Relaxed structures: SrSnO3/Ba0.5Sr0.5ZrO3 on SrSnO3(001)

Each layer is strained to the substrate's lattice, and an alloy is one ordered cell. In a superlattice, the layers' middles were held while the interfaces relaxed.

Bulk Ba0.5Sr0.5ZrO3, strained in its (001) plane, started from a⁻a⁻c⁺ tilts (Ba0.5Sr0.5ZrO3), relaxed in r2SCAN:
{"group": "P2_1/m", "cell": {"a": 5.723, "b": 8.502, "c": 5.723, "beta": 90.0}, "sites": [["Ba", "2e", 0.4902, 0.25, 0.0098], ["O", "2e", 0.0221, 0.75, 0.0367], ["O", "2e", 0.4632, 0.75, 0.4781], ["O", "4f", 0.2045, 0.0299, 0.2955], ["O", "4f", 0.2907, 0.0001, 0.7907], ["Sr", "2e", 0.0098, 0.75, 0.4901], ["Zr", "2a", 0, 0, 0], ["Zr", "2d", 0.5, 0, 0.5]]}

Bulk Ba0.5Sr0.5ZrO3, strained in its (001) plane, started from a⁻a⁻c⁻ tilts (Ba0.5Sr0.5ZrO3), relaxed in r2SCAN:
{"group": "P2/c", "cell": {"a": 5.723, "b": 5.723, "c": 8.519, "beta": 90.0}, "sites": [["Ba", "2e", 0, 0.5, 0.25], ["O", "2e", 0, 0.0004, 0.75], ["O", "2f", 0.5, 0.4993, 0.75], ["O", "4g", 0.2021, 0.2979, 0.0002], ["O", "4g", 0.3047, 0.1953, 0.4997], ["Sr", "2f", 0.5, 0.0003, 0.75], ["Zr", "2a", 0, 0, 0], ["Zr", "2b", 0.5, 0.5, 0]]}

A superlattice of the two layers (5 Ba, 72 O, 13 Sn, 19 Sr and 11 Zr atoms), relaxed in r2SCAN:
120
Lattice="5.723 0 0 0 5.723 0 0 -0.002 49.7187" pbc="T T T"
Zr 5.722 0.018 0.036
Sn 2.887 2.89 0.041
O 4.1 1.259 0.153
O 4.545 4.051 0.251
O 0.124 0.028 2.149
O 2.673 2.88 2.132
Ba 2.87 5.719 2.116
Sr 0.021 2.836 2.161
O 4.581 1.723 4.198
O 4.027 4.547 4.209
O 1.708 1.145 4.308
Zr 2.843 2.858 4.256
O 1.104 3.968 4.342
Zr 0.007 5.717 4.266
O 5.691 0.028 6.393
Sr 5.696 2.838 6.395
O 2.911 2.858 6.385
Ba 2.865 5.711 6.388
Zr 0 -0.001 8.519
O 4.018 1.156 8.521
O 1.118 1.743 8.517
Zr 2.861 2.861 8.519
O 4.605 3.979 8.522
O 1.705 4.566 8.518
O 0.002 -0.001 10.649
Ba 2.862 -0.001 10.649
Sr 0.001 2.861 10.649
O 2.858 2.861 10.649
O 1.705 1.156 12.78
O 4.605 1.742 12.776
Zr 2.861 2.86 12.779
O 1.118 3.978 12.781
O 4.018 4.565 12.777
Zr 0 5.722 12.779
O 2.865 2.86 14.909
Sr 5.722 2.86 14.909
Ba 2.861 5.722 14.909
O 5.721 5.722 14.909
Zr 0.003 0.003 17.041
O 1.113 1.748 17.016
Zr 2.855 2.866 17.042
O 1.708 4.574 17.021
O 4.024 1.167 17.071
O 4.596 3.988 17.052
Sr 0.032 2.898 19.145
Ba 2.859 0.016 19.193
O 2.761 2.87 19.175
O 0.055 5.676 19.175
O 4.629 1.768 21.132
Zr 5.714 0.011 21.305
Zr 2.878 2.866 21.305
O 3.979 4.608 21.302
O 1.13 3.993 21.368
O 1.721 1.144 21.456
Sr 2.895 0.036 23.419
O 5.487 0.006 23.394
O 3.112 2.796 23.394
Sr 5.708 2.887 23.375
O 1.198 1.643 25.211
O 1.655 4.492 25.186
Sn 2.852 2.832 25.43
Sn 0.015 5.699 25.43
O 4.511 4.053 25.629
O 4.071 1.187 25.661
Sr 5.701 2.699 27.445
O 0.357 0.047 27.46
O 2.51 2.929 27.46
Sr 2.887 5.557 27.455
O 4.098 1.226 29.203
O 4.491 4.086 29.207
Sn 2.867 2.851 29.487
Sn 5.721 5.712 29.488
O 1.239 1.612 29.758
O 1.626 4.473 29.766
Sr 2.831 0.146 31.512
O 3.242 2.778 31.514
Sr 0.034 3.007 31.509
O 5.344 5.642 31.513
O 1.244 1.614 33.254
O 1.618 4.475 33.254
Sn 2.861 2.859 33.54
Sn 0 5.721 33.54
O 4.105 1.244 33.825
O 4.479 4.105 33.825
O 0.384 0.074 35.562
Sr 5.692 2.708 35.562
O 2.477 2.936 35.562
Sr 2.893 5.57 35.562
O 4.105 1.244 37.299
O 4.479 4.105 37.299
Sn 0 -0.002 37.584
Sn 2.861 2.859 37.584
O 1.244 1.614 37.87
O 1.618 4.475 37.87
Sr 2.83 0.149 39.607
O 3.246 2.783 39.607
Sr 0.031 3.011 39.607
O 5.339 5.645 39.607
O 1.245 1.615 41.341
O 1.62 4.477 41.346
Sn 0.001 -0.001 41.628
Sn 2.863 2.86 41.63
O 4.107 1.244 41.915
O 4.482 4.105 41.917
O 0.383 0.082 43.649
Sr 5.695 2.708 43.655
O 2.484 2.93 43.652
Sr 2.896 5.57 43.655
O 4.1 1.236 45.416
O 4.488 4.098 45.399
Sn 2.861 2.862 45.678
Sn 0.01 5.716 45.668
O 1.634 4.488 45.943
O 1.242 1.62 45.963
Sr 2.863 0.147 47.687
O 3.206 2.819 47.703
Sr 0.025 2.985 47.725
O 5.416 5.652 47.691
O 1.674 4.512 49.547
O 1.251 1.668 49.602
